Relaxed crystal structures

ZnSe (F-43m), relaxed in HSEsol:
{"group": "F-43m", "cell": {"a": 5.635}, "sites": [["Zn", "4a", 0, 0, 0], ["Se", "4c", 0.25, 0.25, 0.25]]}

MgZnTeSe (Cc), relaxed in HSEsol:
{"group": "Cc", "cell": {"a": 8.527, "b": 8.525, "c": 7.289, "beta": 125.12}, "sites": [["Mg", "4a", 0.985, 0.8604, 0], ["Zn", "4a", 0.0112, 0.3855, 0.0003], ["Te", "4a", 0.1356, 0.1325, 0.2504], ["Se", "4a", 0.1181, 0.6154, 0.25]]}

MgZn2BeTe4 (I-4), relaxed in HSEsol:
{"group": "I-4", "cell": {"a": 6.029, "c": 12.111}, "sites": [["Zn", "2a", 0, 0, 0], ["Zn", "2c", 0, 0.5, 0.25], ["Be", "2b", 0, 0, 0.5], ["Mg", "2d", 0, 0.5, 0.75], ["Te", "8g", 0.2554, 0.273, 0.1158]]}

LiZn2AlTe4 (I-4), relaxed in HSEsol:
{"group": "I-4", "cell": {"a": 6.085, "c": 12.24}, "sites": [["Zn", "2a", 0, 0, 0], ["Zn", "2c", 0, 0.5, 0.25], ["Al", "2b", 0, 0, 0.5], ["Li", "2d", 0, 0.5, 0.75], ["Te", "8g", 0.2493, 0.2551, 0.124]]}

MgZn2BeTe4 (I-42m), relaxed in HSEsol:
{"group": "I-42m", "cell": {"a": 6.088, "c": 11.855}, "sites": [["Be", "2a", 0, 0, 0], ["Mg", "2b", 0, 0, 0.5], ["Zn", "4d", 0, 0.5, 0.25], ["Te", "8i", 0.2272, 0.2272, 0.1228]]}

CaZnSe2 (I-42d), relaxed in HSEsol:
{"group": "I-42d", "cell": {"a": 6.793, "c": 8.699}, "sites": [["Ca", "4a", 0, 0, 0], ["Zn", "4b", 0, 0, 0.5], ["Se", "8d", 0.2984, 0.25, 0.125]]}

MgZn2BeTe4 (P-42m), relaxed in HSEsol:
{"group": "P-42m", "cell": {"a": 6.076, "c": 5.97}, "sites": [["Be", "1a", 0, 0, 0], ["Mg", "1d", 0.5, 0.5, 0], ["Zn", "2f", 0.5, 0, 0.5], ["Te", "4n", 0.2314, 0.2314, 0.2443]]}

MgZn2BeTe4 (Pm), relaxed in HSEsol:
{"group": "Pm", "cell": {"a": 7.404, "b": 4.243, "c": 7.019, "beta": 90.04}, "sites": [["Be", "1a", 0.3333, 0, 0], ["Mg", "1a", 0.6632, 0, 0.5033], ["Zn", "1b", 0.8408, 0.5, -0.0001], ["Zn", "1b", 0.1785, 0.5, 0.5038], ["Te", "1a", 0.3255, 0, 0.3488], ["Te", "1a", 0.6512, 0, 0.8946], ["Te", "1b", 0.8512, 0.5, 0.3722], ["Te", "1b", 0.1854, 0.5, 0.8813]]}
